Relaxed structures from a DFT study of these cases:
- the reaction Hf(py)* + pyridine(g) → Hf(py)2* (py = pyridine) at a top Hf atom (originally bonded to already come out onto the surface, 6.3 Å from its site, and has 6 F) on fluorinated monoclinic HfO2(-111), with 18.3 F per nm²
- the reaction Hf(py)2* + 4 F* → Hf vacancy + HfF4(py)2(g) (py = pyridine) at a top Hf atom (originally bonded to already come out onto the surface, 6.3 Å from its site, and has 6 F) on fluorinated monoclinic HfO2(-111), with 18.3 F per nm²
- the reaction Hf* + 4 F* → Hf vacancy + HfF4(g) at a top Hf atom (originally bonded to already come out onto the surface, 6.3 Å from its site, and has 6 F) on fluorinated monoclinic HfO2(-111), with 18.3 F per nm²
- the reaction Hf* + 4 F* + 2 pyridine(g) → Hf vacancy + HfF4(py)2(g) (py = pyridine) at a top Hf atom (originally bonded to already come out onto the surface, 6.3 Å from its site, and has 6 F) on fluorinated monoclinic HfO2(-111), with 18.3 F per nm²
- a top Hf atom (originally bonded to already come out onto the surface, 6.3 Å from its site, and has 6 F) carrying 1 py (py = pyridine) on fluorinated monoclinic HfO2(-111), with 18.3 F per nm²
- a top Hf atom (originally bonded to already come out onto the surface, 6.3 Å from its site, and has 6 F) carrying 2 py (py = pyridine) on fluorinated monoclinic HfO2(-111), with 18.3 F per nm²

They can include metastable forms and reference structures, such as a clean host or a free molecule. Learned potentials proposed many of the starting structures, and made any amorphous part.

A slab (C10F48H10Hf36N2O48), relaxed in r2SCAN+rVV10 with the first 48 atoms held:
154
Lattice="11.8704 0 0 -4.9449 11.0328 0 0 0 30" pbc="T T F"
F 9.338 1.95 6.002
F 3.736 5.632 6
F -1.868 9.308 6
F 6.496 1.331 6.55
F 0.893 5.012 6.549
F 7.156 8.689 6.55
F 2.478 2.904 6.79
F 8.741 6.584 6.793
F 3.136 10.257 6.793
F -0.059 2.375 6.91
F 6.208 6.051 6.912
F 0.603 9.726 6.913
F 7.902 3.656 7.112
F 2.297 7.333 7.113
F -3.308 11.009 7.113
F 10.588 0.273 7.436
F 4.982 3.952 7.436
F -0.624 7.63 7.437
O 4.238 0.622 7.831
Hf 9.644 2.478 7.787
O -1.368 4.301 7.831
Hf 4.039 6.155 7.787
O 4.898 7.978 7.832
Hf -1.566 9.832 7.787
Hf 6.326 0.195 8.047
Hf 0.721 3.875 8.045
Hf 6.986 7.552 8.046
Hf 3.796 2.488 8.232
Hf -1.809 6.166 8.234
Hf 4.457 9.844 8.233
F 8.348 0.873 8.5
F 2.743 4.551 8.499
F -2.862 8.229 8.502
Hf 0.484 0.349 8.714
Hf 6.749 4.027 8.713
Hf 1.143 7.705 8.713
F 1.806 2.053 8.871
O 5.873 2.157 8.941
F 8.072 5.729 8.873
O 0.267 5.835 8.941
F 2.467 9.407 8.875
O 6.533 9.512 8.942
O -0.677 2.062 9.205
O 5.588 5.74 9.205
O -0.017 9.419 9.206
O 8.494 3.226 9.455
O 2.889 6.904 9.455
O -2.716 10.583 9.456
O 3.793 2.935 10.177
O -1.795 6.547 10.176
O 4.481 10.278 10.166
O 6.574 0.218 10.47
O 0.989 3.849 10.503
O 7.291 7.566 10.485
O 0.224 0.233 10.798
O 6.464 3.947 10.811
O 0.879 7.62 10.819
Hf 5.444 1.994 11.111
Hf -0.066 5.629 11.09
Hf 6.164 9.322 11.11
O 4.176 0.413 11.238
O 4.874 7.776 11.175
Hf -0.346 2.244 11.307
Hf 5.984 6.006 11.316
Hf 0.367 9.681 11.314
O -1.354 4.057 11.416
O 9.558 1.696 11.458
Hf 8.511 3.522 11.481
Hf 2.938 7.159 11.51
Hf -2.684 10.816 11.516
O 4.055 5.358 11.585
O -1.57 9.043 11.577
Hf 8.33 0.127 11.658
Hf -2.856 7.452 11.717
Hf 2.743 3.803 11.757
O 8.035 5.542 12.007
O 2.418 9.255 11.976
O 1.7 1.881 12.053
O 7.196 1.945 12.298
O 1.677 5.596 12.316
O -3.959 9.259 12.376
O -1.127 6.537 12.592
O 5.125 10.218 12.641
O 4.334 2.749 12.685
O 6.088 6.437 13.341
O -0.495 1.578 13.353
O 0.528 10.161 13.37
O 3.424 7.562 13.503
O 8.692 3.665 13.555
O -2.344 11.01 13.65
O 8.109 0.154 13.836
O 2.266 3.6 13.941
F 6.165 3.91 13.862
O -3.147 7.237 13.862
F 0.892 7.511 13.926
Hf 1.405 1.689 14.101
Hf 2.288 9.192 14.082
Hf 7.708 5.409 14.181
F 0.002 4.949 14.256
Hf 10.209 0.097 14.449
Hf 7.701 2.187 14.412
Hf -1.108 6.785 14.541
F 6.355 8.717 14.611
F 5.706 1.526 14.732
Hf 4.298 3.394 14.678
Hf -3.385 9.145 14.679
F -4.524 10.872 14.745
O 3.959 5.342 14.784
Hf 1.89 5.631 14.814
O -1.328 8.749 14.839
Hf 4.889 7.185 14.972
Hf -0.628 10.682 15.073
F 4.086 9.368 15.191
F 3.225 1.7 15.323
F -2.422 5.507 15.439
O 9.357 1.675 15.475
F 6.565 6.038 15.715
F 2.656 7.333 15.747
F 1.187 9.646 15.709
F 0.305 2.12 15.783
F 7.515 3.677 15.75
F 0.246 6.515 16.043
F -2.5 10.471 16.075
F -3.648 8.191 16.324
F 1.968 4.534 16.371
F 5.733 10.889 16.445
F 4.899 3.343 16.494
F 4.777 0.255 16.836
F 4.978 7.518 16.857
Hf 10.533 1.845 17.317
H -1.991 4.927 17.843
F -0.447 3.453 17.86
H 1.652 2.664 17.958
N 8.808 3.187 18.09
C 8.912 4.527 18.107
N 0.556 0.941 18.272
C 1.699 1.648 18.329
H 7.594 1.553 18.449
C 7.848 5.351 18.425
H 7.967 6.425 18.357
C 7.636 2.635 18.451
H 6.54 10.175 18.638
F 9.747 0.797 18.709
C -4.39 10.705 18.711
C 2.87 1.106 18.819
H 3.772 1.698 18.799
C 6.542 3.396 18.81
C 6.635 4.779 18.771
H 5.774 5.4 18.986
H 5.618 2.903 19.073
C -3.254 10.103 19.218
C -2.073 10.827 19.267
H -3.301 9.074 19.547
H -1.159 10.372 19.629

A slab (C10F48H10Hf36N2O48), relaxed in r2SCAN+rVV10 with the first 48 atoms held:
154
Lattice="11.8704 0 0 -4.9449 11.0328 0 0 0 30" pbc="T T F"
F 9.338 1.95 6.002
F 3.736 5.632 6
F -1.868 9.308 6
F 6.496 1.331 6.55
F 0.893 5.012 6.549
F 7.156 8.689 6.55
F 2.478 2.904 6.79
F 8.741 6.584 6.793
F 3.136 10.257 6.793
F -0.059 2.375 6.91
F 6.208 6.051 6.912
F 0.603 9.726 6.913
F 7.902 3.656 7.112
F 2.297 7.333 7.113
F -3.308 11.009 7.113
F 10.588 0.273 7.436
F 4.982 3.952 7.436
F -0.624 7.63 7.437
O 4.238 0.622 7.831
Hf 9.644 2.478 7.787
O -1.368 4.301 7.831
Hf 4.039 6.155 7.787
O 4.898 7.978 7.832
Hf -1.566 9.832 7.787
Hf 6.326 0.195 8.047
Hf 0.721 3.875 8.045
Hf 6.986 7.552 8.046
Hf 3.796 2.488 8.232
Hf -1.809 6.166 8.234
Hf 4.457 9.844 8.233
F 8.348 0.873 8.5
F 2.743 4.551 8.499
F -2.862 8.229 8.502
Hf 0.484 0.349 8.714
Hf 6.749 4.027 8.713
Hf 1.143 7.705 8.713
F 1.806 2.053 8.871
O 5.873 2.157 8.941
F 8.072 5.729 8.873
O 0.267 5.835 8.941
F 2.467 9.407 8.875
O 6.533 9.512 8.942
O -0.677 2.062 9.205
O 5.588 5.74 9.205
O -0.017 9.419 9.206
O 8.494 3.226 9.455
O 2.889 6.904 9.455
O -2.716 10.583 9.456
O 3.786 2.908 10.191
O -1.791 6.542 10.172
O 4.475 10.281 10.16
O 6.56 0.2 10.467
O 0.976 3.846 10.51
O 7.275 7.572 10.463
O 0.223 0.242 10.787
O 6.476 3.943 10.813
O 0.873 7.612 10.824
Hf 5.438 1.999 11.118
Hf -0.073 5.621 11.1
Hf 6.16 9.33 11.104
O 4.873 7.781 11.223
O 4.181 0.431 11.338
Hf -0.323 2.238 11.305
Hf 5.97 6.004 11.268
Hf 0.368 9.676 11.336
O 9.556 1.696 11.501
Hf 8.514 3.506 11.499
O -1.362 4.045 11.472
O 4.033 5.363 11.498
Hf 2.926 7.14 11.504
Hf -2.697 10.832 11.529
O -1.574 9.057 11.556
Hf 8.325 0.098 11.656
Hf -2.846 7.481 11.686
Hf 2.764 3.804 11.791
O 1.753 1.887 12.04
O 8.041 5.576 11.954
O 2.433 9.229 11.993
O 7.177 1.898 12.29
O 1.67 5.576 12.317
O -3.978 9.271 12.342
O -1.148 6.536 12.594
O 5.108 10.229 12.627
O 4.489 2.923 12.74
O -0.412 1.452 13.297
O 5.971 6.238 13.321
O 0.503 10.057 13.386
O 3.349 7.427 13.525
O 8.449 3.69 13.591
O -2.436 10.945 13.696
O 8.06 0.084 13.85
O -3.168 7.274 13.816
O 2.297 3.593 13.94
F 0.856 7.472 13.933
Hf 1.407 1.685 14.141
Hf 7.685 5.498 14.065
Hf 2.26 9.118 14.101
F 0.001 4.944 14.244
Hf 10.209 0.155 14.414
Hf 7.589 2.027 14.394
F 6.387 8.579 14.502
F 5.537 1.387 14.625
Hf -1.137 6.752 14.559
F 6.333 3.775 14.709
Hf -3.416 9.162 14.695
Hf 4.266 3.354 14.805
Hf 1.89 5.639 14.796
O 3.965 5.308 14.898
O -1.36 8.706 14.871
Hf 4.87 7.15 14.991
F -4.648 10.839 15.042
O 9.454 1.867 15.111
F 4.142 9.263 15.075
Hf -0.643 10.634 15.136
F 3.197 1.642 15.348
F 9.363 5.496 15.41
F 0.455 2.284 15.697
F 6.638 6.089 15.695
F 1.19 9.643 15.731
F 2.619 7.364 15.761
F 0.223 6.502 16.043
F -2.497 10.431 16.119
F 8.174 8.205 16.334
F 7.416 1.675 16.408
F 1.945 4.572 16.379
F 5.143 11.017 16.494
F 4.741 3.226 16.656
F 4.72 0.186 16.906
F 4.953 7.472 16.873
F -1.614 3.608 17.215
Hf 9.439 1.877 17.312
H 8.731 5.022 17.681
H 0.377 3.35 17.971
C 7.878 4.612 18.203
N -0.39 1.467 18.332
C 0.624 2.352 18.299
N 7.891 3.28 18.397
H 6.853 6.475 18.389
H 2.712 2.736 18.488
C 1.928 1.997 18.596
C 6.837 5.419 18.625
C 11.748 0.205 18.726
F 8.848 0.748 18.754
H 5.959 10.562 18.757
C 2.206 0.686 18.947
C -3.792 10.815 19.038
H 3.226 0.366 19.117
C 6.856 2.725 19.054
H 6.894 1.652 19.176
C 5.772 4.841 19.298
H -3.626 9.781 19.307
C 5.796 3.473 19.529
H 4.933 5.446 19.619
H 4.988 2.974 20.047

A slab (C10F48H10Hf36N2O48), relaxed in r2SCAN+rVV10 with the first 48 atoms held:
154
Lattice="11.8704 0 0 -4.9449 11.0328 0 0 0 30" pbc="T T F"
F 9.338 1.95 6.002
F 3.736 5.632 6
F -1.868 9.308 6
F 6.496 1.331 6.55
F 0.893 5.012 6.549
F 7.156 8.689 6.55
F 2.478 2.904 6.79
F 8.741 6.584 6.793
F 3.136 10.257 6.793
F -0.059 2.375 6.91
F 6.208 6.051 6.912
F 0.603 9.726 6.913
F 7.902 3.656 7.112
F 2.297 7.333 7.113
F -3.308 11.009 7.113
F 10.588 0.273 7.436
F 4.982 3.952 7.436
F -0.624 7.63 7.437
O 4.238 0.622 7.831
Hf 9.644 2.478 7.787
O -1.368 4.301 7.831
Hf 4.039 6.155 7.787
O 4.898 7.978 7.832
Hf -1.566 9.832 7.787
Hf 6.326 0.195 8.047
Hf 0.721 3.875 8.045
Hf 6.986 7.552 8.046
Hf 3.796 2.488 8.232
Hf -1.809 6.166 8.234
Hf 4.457 9.844 8.233
F 8.348 0.873 8.5
F 2.743 4.551 8.499
F -2.862 8.229 8.502
Hf 0.484 0.349 8.714
Hf 6.749 4.027 8.713
Hf 1.143 7.705 8.713
F 1.806 2.053 8.871
O 5.873 2.157 8.941
F 8.072 5.729 8.873
O 0.267 5.835 8.941
F 2.467 9.407 8.875
O 6.533 9.512 8.942
O -0.677 2.062 9.205
O 5.588 5.74 9.205
O -0.017 9.419 9.206
O 8.494 3.226 9.455
O 2.889 6.904 9.455
O -2.716 10.583 9.456
O 3.819 2.935 10.171
O -1.788 6.574 10.178
O 4.474 10.269 10.167
O 6.598 0.203 10.472
O 1.008 3.889 10.532
O 7.273 7.561 10.483
O 0.215 0.24 10.818
O 6.477 3.942 10.822
O 0.882 7.612 10.822
Hf 5.481 1.985 11.113
Hf -0.099 5.653 11.127
Hf 6.175 9.33 11.093
O 4.2 0.412 11.232
O 4.863 7.792 11.242
Hf -0.285 2.305 11.314
O -1.394 4.096 11.326
Hf 5.983 6.007 11.304
Hf 0.362 9.678 11.293
O 9.594 1.692 11.511
Hf 8.529 3.491 11.505
Hf 2.938 7.156 11.503
Hf -2.676 10.83 11.504
O 4.042 5.371 11.562
O -1.571 9.04 11.551
Hf 8.35 0.126 11.679
Hf 2.78 3.777 11.746
Hf -2.829 7.456 11.728
O 1.815 1.838 11.961
O 8.026 5.538 12.005
O 2.408 9.228 11.999
O 7.217 1.901 12.324
O 1.666 5.603 12.371
O -3.971 9.237 12.355
O 5.114 10.243 12.638
O 4.428 2.78 12.683
O -1.138 6.538 12.66
O -0.309 2.268 13.302
O 6.029 6.394 13.348
O 0.424 10.051 13.364
O 8.653 3.664 13.641
O 3.279 7.456 13.606
O -2.372 11.011 13.614
O 8.019 0.006 13.877
O 2.336 3.581 13.88
O -3.208 7.268 13.855
Hf 1.379 1.755 14.057
F 6.267 3.814 14.123
Hf 7.696 5.446 14.115
Hf 2.122 9.16 14.078
F 0.802 7.468 14.168
F -4.766 10.956 14.217
Hf 7.801 2.074 14.492
F -0.024 5.08 14.478
Hf 1.972 5.621 14.606
F 6.143 8.728 14.563
Hf -3.518 9.223 14.597
Hf 5.065 10.696 14.594
F 5.668 1.388 14.741
Hf 4.355 3.292 14.723
Hf -1.226 6.814 14.702
O 4.016 5.234 14.764
O -1.49 8.816 14.873
Hf 4.836 7.039 15.05
Hf -0.761 10.692 15.07
O 9.551 1.441 15.348
F 3.212 1.675 15.326
F 3.867 9.225 15.391
F 9.287 5.496 15.49
F 6.538 5.896 15.716
F 1.124 9.744 15.728
F 0.43 1.9 15.902
F 2.67 7.067 15.904
F -2.861 10.614 15.955
F 7.418 2.946 16.139
F 1.851 4.546 16.193
F 8 8.239 16.202
F -0.27 6.788 16.393
F 6.022 10.655 16.415
F 4.818 3.289 16.577
F 4.392 0.029 16.934
F 5.035 7.488 16.897
Hf 10.754 1.6 17.324
F 9.621 3.08 17.719
N 8.888 0.449 18.122
H 4.965 9.677 18.135
H 7.711 2.142 18.229
N 0.382 3.113 18.247
H 1.829 1.63 18.257
H -0.913 4.716 18.275
C 4.008 10.148 18.306
C 7.719 1.072 18.371
C 1.633 2.673 18.477
C 0.097 4.398 18.496
H 3.01 8.322 18.738
C 2.905 9.396 18.665
C 6.584 0.384 18.755
F 11.498 0.627 18.786
H 5.662 0.926 18.903
C 1.693 10.036 18.878
C 2.628 3.497 18.962
C 1.041 5.28 18.994
H 3.626 3.105 19.097
H 0.8 9.474 19.121
C 2.328 4.826 19.229
H 0.759 6.311 19.159
H 3.095 5.496 19.597

A slab (C10F48H10Hf36N2O48), relaxed in r2SCAN+rVV10 with the first 48 atoms held:
154
Lattice="11.8704 0 0 -4.9449 11.0328 0 0 0 30" pbc="T T F"
F 9.338 1.95 6.002
F 3.736 5.632 6
F -1.868 9.308 6
F 6.496 1.331 6.55
F 0.893 5.012 6.549
F 7.156 8.689 6.55
F 2.478 2.904 6.79
F 8.741 6.584 6.793
F 3.136 10.257 6.793
F -0.059 2.375 6.91
F 6.208 6.051 6.912
F 0.603 9.726 6.913
F 7.902 3.656 7.112
F 2.297 7.333 7.113
F -3.308 11.009 7.113
F 10.588 0.273 7.436
F 4.982 3.952 7.436
F -0.624 7.63 7.437
O 4.238 0.622 7.831
Hf 9.644 2.478 7.787
O -1.368 4.301 7.831
Hf 4.039 6.155 7.787
O 4.898 7.978 7.832
Hf -1.566 9.832 7.787
Hf 6.326 0.195 8.047
Hf 0.721 3.875 8.045
Hf 6.986 7.552 8.046
Hf 3.796 2.488 8.232
Hf -1.809 6.166 8.234
Hf 4.457 9.844 8.233
F 8.348 0.873 8.5
F 2.743 4.551 8.499
F -2.862 8.229 8.502
Hf 0.484 0.349 8.714
Hf 6.749 4.027 8.713
Hf 1.143 7.705 8.713
F 1.806 2.053 8.871
O 5.873 2.157 8.941
F 8.072 5.729 8.873
O 0.267 5.835 8.941
F 2.467 9.407 8.875
O 6.533 9.512 8.942
O -0.677 2.062 9.205
O 5.588 5.74 9.205
O -0.017 9.419 9.206
O 8.494 3.226 9.455
O 2.889 6.904 9.455
O -2.716 10.583 9.456
O 3.781 2.915 10.184
O -1.789 6.539 10.172
O 4.478 10.284 10.163
O 6.566 0.204 10.463
O 0.976 3.847 10.51
O 7.284 7.571 10.473
O 0.225 0.239 10.793
O 6.471 3.946 10.813
O 0.879 7.612 10.823
Hf 5.439 2.003 11.122
Hf -0.068 5.619 11.096
Hf 6.161 9.334 11.109
O 4.877 7.784 11.195
O 4.187 0.425 11.312
Hf -0.337 2.245 11.304
Hf 5.973 6.005 11.271
Hf 0.377 9.676 11.324
O 9.552 1.692 11.473
Hf 8.502 3.49 11.513
O -1.367 4.049 11.467
O 4.035 5.372 11.507
Hf 2.934 7.152 11.504
O -1.57 9.049 11.55
Hf -2.684 10.822 11.517
Hf 8.32 0.113 11.657
Hf -2.842 7.471 11.685
Hf 2.764 3.81 11.78
O 1.726 1.875 12.048
O 8.045 5.551 11.966
O 2.439 9.242 11.984
O 7.172 1.913 12.294
O 1.677 5.585 12.329
O -3.961 9.266 12.356
O -1.13 6.54 12.586
O 5.118 10.229 12.638
O 4.429 2.912 12.706
O -0.476 1.551 13.32
O 6.001 6.287 13.314
O 0.519 10.044 13.372
O 3.404 7.498 13.511
O 8.512 3.662 13.641
O -2.361 10.991 13.665
O -3.154 7.247 13.813
O 8.079 0.113 13.86
O 2.253 3.571 13.937
F 0.882 7.466 13.939
Hf 1.392 1.669 14.101
Hf 7.694 5.471 14.069
Hf 2.28 9.138 14.097
F -0.013 4.925 14.243
Hf 10.202 0.136 14.438
F 5.446 1.379 14.504
Hf 7.603 2.04 14.483
F 6.262 3.794 14.495
Hf -1.121 6.755 14.541
F 6.386 8.581 14.558
Hf -3.396 9.127 14.68
Hf 4.239 3.335 14.789
O 3.944 5.301 14.819
Hf 1.88 5.617 14.793
O -1.346 8.71 14.837
F -4.566 10.825 14.761
Hf 4.873 7.135 14.987
Hf -0.644 10.648 15.084
F 4.131 9.319 15.151
F 3.112 1.68 15.399
O 9.436 1.774 15.352
F 9.4 5.475 15.39
F 6.622 6.017 15.692
F 2.642 7.329 15.748
F 1.19 9.635 15.718
F 0.279 2.107 15.754
F 0.224 6.485 16.041
F -2.521 10.425 16.085
F 7.025 2.025 16.299
F -3.646 8.146 16.312
F 1.937 4.516 16.35
F 5.654 10.938 16.444
F 4.684 3.324 16.646
F 4.731 0.214 16.844
F 4.966 7.437 16.87
Hf 10.451 1.933 17.271
H -2.12 5.035 17.648
F -0.542 3.582 17.691
H 1.56 2.807 17.865
C 8.819 4.645 18.026
N 8.742 3.304 18.122
H 7.875 6.548 18.221
N 0.478 1.093 18.267
C 1.62 1.805 18.27
C 7.782 5.484 18.389
F 9.675 0.892 18.675
C 2.81 1.284 18.737
H 3.71 1.876 18.655
C 7.636 2.777 18.677
H 6.481 10.337 18.724
H 7.611 1.702 18.763
C -4.45 10.873 18.753
C 6.626 4.929 18.918
C 6.574 3.555 19.096
H 5.783 5.558 19.176
C -3.296 10.293 19.247
C -2.116 11.02 19.23
H 5.703 3.076 19.52
H -3.329 9.276 19.613
H -1.188 10.578 19.571

A slab (C10F48H10Hf36N2O48), relaxed in r2SCAN+rVV10 with the first 48 atoms held:
154
Lattice="11.8704 0 0 -4.9449 11.0328 0 0 0 30" pbc="T T F"
F 9.338 1.95 6.002
F 3.736 5.632 6
F -1.868 9.308 6
F 6.496 1.331 6.55
F 0.893 5.012 6.549
F 7.156 8.689 6.55
F 2.478 2.904 6.79
F 8.741 6.584 6.793
F 3.136 10.257 6.793
F -0.059 2.375 6.91
F 6.208 6.051 6.912
F 0.603 9.726 6.913
F 7.902 3.656 7.112
F 2.297 7.333 7.113
F -3.308 11.009 7.113
F 10.588 0.273 7.436
F 4.982 3.952 7.436
F -0.624 7.63 7.437
O 4.238 0.622 7.831
Hf 9.644 2.478 7.787
O -1.368 4.301 7.831
Hf 4.039 6.155 7.787
O 4.898 7.978 7.832
Hf -1.566 9.832 7.787
Hf 6.326 0.195 8.047
Hf 0.721 3.875 8.045
Hf 6.986 7.552 8.046
Hf 3.796 2.488 8.232
Hf -1.809 6.166 8.234
Hf 4.457 9.844 8.233
F 8.348 0.873 8.5
F 2.743 4.551 8.499
F -2.862 8.229 8.502
Hf 0.484 0.349 8.714
Hf 6.749 4.027 8.713
Hf 1.143 7.705 8.713
F 1.806 2.053 8.871
O 5.873 2.157 8.941
F 8.072 5.729 8.873
O 0.267 5.835 8.941
F 2.467 9.407 8.875
O 6.533 9.512 8.942
O -0.677 2.062 9.205
O 5.588 5.74 9.205
O -0.017 9.419 9.206
O 8.494 3.226 9.455
O 2.889 6.904 9.455
O -2.716 10.583 9.456
O 3.805 2.91 10.181
O -1.793 6.583 10.173
O 4.476 10.291 10.165
O 6.609 0.189 10.492
O 1.009 3.879 10.509
O 7.251 7.555 10.486
O 0.207 0.263 10.807
O 6.482 3.943 10.816
O 0.884 7.619 10.819
Hf 5.487 1.982 11.113
Hf -0.116 5.658 11.105
Hf 6.153 9.336 11.109
O 4.2 0.422 11.236
Hf -0.264 2.309 11.249
O -1.381 4.088 11.286
Hf 5.979 5.99 11.292
O 4.852 7.776 11.26
Hf 0.365 9.685 11.3
Hf 8.543 3.499 11.518
Hf 2.934 7.153 11.484
O -1.569 9.044 11.547
Hf -2.681 10.847 11.515
O 9.667 1.694 11.601
O 4.017 5.367 11.565
Hf 8.385 0.117 11.724
Hf -2.855 7.482 11.729
Hf 2.788 3.746 11.782
O 1.745 1.841 12.043
O 8.029 5.546 11.991
O 2.44 9.208 12.021
O 7.242 1.9 12.291
O 1.634 5.603 12.334
O -3.974 9.269 12.309
O -1.17 6.533 12.649
O 5.072 10.162 12.644
O 4.489 2.845 12.686
F -0.191 2.631 13.318
O 5.99 6.301 13.334
O 0.449 10.055 13.353
O 8.713 3.672 13.601
O -2.285 10.963 13.589
O 3.188 7.332 13.681
O 8.04 0.025 13.941
O 2.395 3.674 13.904
O -3.216 7.339 13.856
Hf 7.689 5.389 14.097
F 0.742 7.515 14.116
Hf 2.142 9.179 14.082
O 0.171 0.07 14.249
Hf 1.438 1.66 14.238
Hf 7.689 2.117 14.454
O 6.452 3.787 14.545
F -0.006 5.182 14.503
Hf 2.012 5.651 14.46
F 6.203 8.732 14.499
Hf -1.267 6.879 14.644
Hf -3.537 9.365 14.567
F 5.666 1.337 14.653
Hf 5.184 10.739 14.659
F 9.757 1.666 14.778
Hf 4.505 3.392 14.763
O 3.992 5.311 15.01
Hf 4.934 7.077 15.015
O -1.486 8.84 14.971
Hf -0.709 10.712 15.067
F 3.331 1.709 15.168
F 3.918 9.079 15.27
F 9.311 5.515 15.458
F 6.702 6.196 15.713
F 1.128 9.721 15.733
F 0.707 2.339 15.851
F -2.8 10.82 15.905
F 2.201 7.091 16.068
F 1.645 4.802 16.309
F 7.949 8.562 16.261
F 7.716 1.92 16.355
F -0.336 6.746 16.507
F 5.5 10.616 16.551
F 4.717 3.175 16.654
F 4.462 0.132 16.911
F 4.844 7.33 16.896
Hf 1.222 6.128 17.893
H 3.41 8.362 17.911
C 2.603 8.959 18.312
H 2.909 1.162 18.411
H 3.071 3.629 18.398
H 3.728 10.763 18.373
C 2.016 1.758 18.547
C 2.115 3.137 18.525
N 1.431 8.329 18.514
H 0.643 0.1 18.619
N 1.037 3.936 18.613
C 2.777 10.3 18.598
C 0.76 1.177 18.658
F 2.926 6.009 18.712
C -0.349 2.001 18.779
C -0.173 3.373 18.751
H -1.01 4.056 18.828
H 10.522 1.593 18.855
F -0.226 6.239 19.14
C 0.412 9.019 19.056
C 1.721 11.014 19.145
H -0.507 8.47 19.207
H 6.765 1.039 19.356
C 0.53 10.352 19.399
H -0.321 10.867 19.824

A slab (C10F48H10Hf36N2O48), relaxed in r2SCAN+rVV10 with the first 48 atoms held:
154
Lattice="11.8704 0 0 -4.9449 11.0328 0 0 0 30" pbc="T T F"
F 9.338 1.95 6.002
F 3.736 5.632 6
F -1.868 9.308 6
F 6.496 1.331 6.55
F 0.893 5.012 6.549
F 7.156 8.689 6.55
F 2.478 2.904 6.79
F 8.741 6.584 6.793
F 3.136 10.257 6.793
F -0.059 2.375 6.91
F 6.208 6.051 6.912
F 0.603 9.726 6.913
F 7.902 3.656 7.112
F 2.297 7.333 7.113
F -3.308 11.009 7.113
F 10.588 0.273 7.436
F 4.982 3.952 7.436
F -0.624 7.63 7.437
O 4.238 0.622 7.831
Hf 9.644 2.478 7.787
O -1.368 4.301 7.831
Hf 4.039 6.155 7.787
O 4.898 7.978 7.832
Hf -1.566 9.832 7.787
Hf 6.326 0.195 8.047
Hf 0.721 3.875 8.045
Hf 6.986 7.552 8.046
Hf 3.796 2.488 8.232
Hf -1.809 6.166 8.234
Hf 4.457 9.844 8.233
F 8.348 0.873 8.5
F 2.743 4.551 8.499
F -2.862 8.229 8.502
Hf 0.484 0.349 8.714
Hf 6.749 4.027 8.713
Hf 1.143 7.705 8.713
F 1.806 2.053 8.871
O 5.873 2.157 8.941
F 8.072 5.729 8.873
O 0.267 5.835 8.941
F 2.467 9.407 8.875
O 6.533 9.512 8.942
O -0.677 2.062 9.205
O 5.588 5.74 9.205
O -0.017 9.419 9.206
O 8.494 3.226 9.455
O 2.889 6.904 9.455
O -2.716 10.583 9.456
O 3.801 2.903 10.185
O -1.79 6.585 10.169
O 4.473 10.298 10.169
O 6.61 0.185 10.502
O 1.012 3.877 10.515
O 7.253 7.559 10.479
O 0.213 0.269 10.806
O 6.479 3.94 10.817
O 0.882 7.617 10.822
Hf 5.487 1.982 11.116
Hf -0.109 5.651 11.098
Hf 6.15 9.34 11.104
O 4.854 7.78 11.229
O 4.207 0.415 11.251
Hf -0.27 2.306 11.253
O -1.384 4.084 11.275
Hf 5.967 5.994 11.289
Hf 0.378 9.681 11.324
Hf 8.54 3.495 11.516
O 4.011 5.365 11.548
Hf 2.932 7.163 11.483
Hf -2.673 10.842 11.511
O 9.666 1.692 11.615
O -1.562 9.037 11.559
Hf 8.375 0.105 11.745
Hf -2.864 7.484 11.707
Hf 2.792 3.757 11.791
O 8.015 5.552 11.984
O 2.44 9.207 12.046
O 1.757 1.84 12.052
O 7.241 1.898 12.297
O -3.971 9.279 12.301
O 1.626 5.6 12.354
O -1.195 6.497 12.634
O 5.085 10.162 12.646
O 4.489 2.845 12.694
F -0.173 2.645 13.319
O 5.962 6.307 13.336
O 0.47 10.042 13.383
O 8.704 3.682 13.594
O 3.243 7.316 13.594
O -2.265 10.96 13.589
O -3.222 7.359 13.838
O 2.414 3.695 13.923
O 8.044 0.02 13.964
F 0.701 7.504 14.03
Hf 7.661 5.398 14.076
Hf 2.152 9.118 14.146
O 0.189 0.097 14.234
Hf 1.476 1.66 14.207
Hf 7.699 2.123 14.459
O 6.443 3.801 14.533
Hf 2.023 5.698 14.479
F 6.231 8.734 14.512
F -0.007 5.172 14.559
Hf -1.292 6.903 14.592
Hf -3.535 9.382 14.562
Hf 5.197 10.756 14.644
F 5.681 1.347 14.687
F 9.761 1.678 14.774
Hf 4.502 3.405 14.769
Hf 4.902 7.098 15.048
O -1.48 8.843 14.982
O 3.974 5.322 15.058
Hf -0.683 10.713 15.087
F 3.356 1.707 15.18
F 3.979 9.101 15.25
F 9.289 5.536 15.424
F 6.692 6.221 15.705
F 0.807 2.454 15.817
F 2.316 7.336 15.769
F 1.143 9.747 15.76
F -2.804 10.836 15.897
F 7.99 8.558 16.269
F 7.723 2.064 16.369
F 1.578 4.956 16.439
F -0.46 6.611 16.514
F 5.587 10.629 16.524
F 4.73 3.216 16.669
F 4.458 0.074 16.95
F -1.423 3.475 16.933
F 4.834 7.322 16.939
Hf -0.166 4.777 17.537
H 8.569 3.952 17.798
H 11.064 1.689 18.109
C 8.523 4.947 18.219
H 6.395 4.999 18.323
C 0.234 1.722 18.4
N 0.808 2.939 18.446
N -2.17 5.581 18.39
C 7.312 5.542 18.519
H -4.501 10.644 18.53
C 0.947 0.564 18.634
C 2.12 3.024 18.738
H 2.546 4.02 18.76
C 2.307 0.655 18.893
C -2.185 6.825 18.904
C 2.902 1.907 18.952
C 7.299 6.84 19.004
H -1.22 7.296 19.042
H -2.032 10.798 19.004
H 3.965 2.019 19.108
F 0.466 5.562 19.157
H 6.36 7.347 19.188
C 8.512 7.481 19.219
H -3.316 8.491 19.604
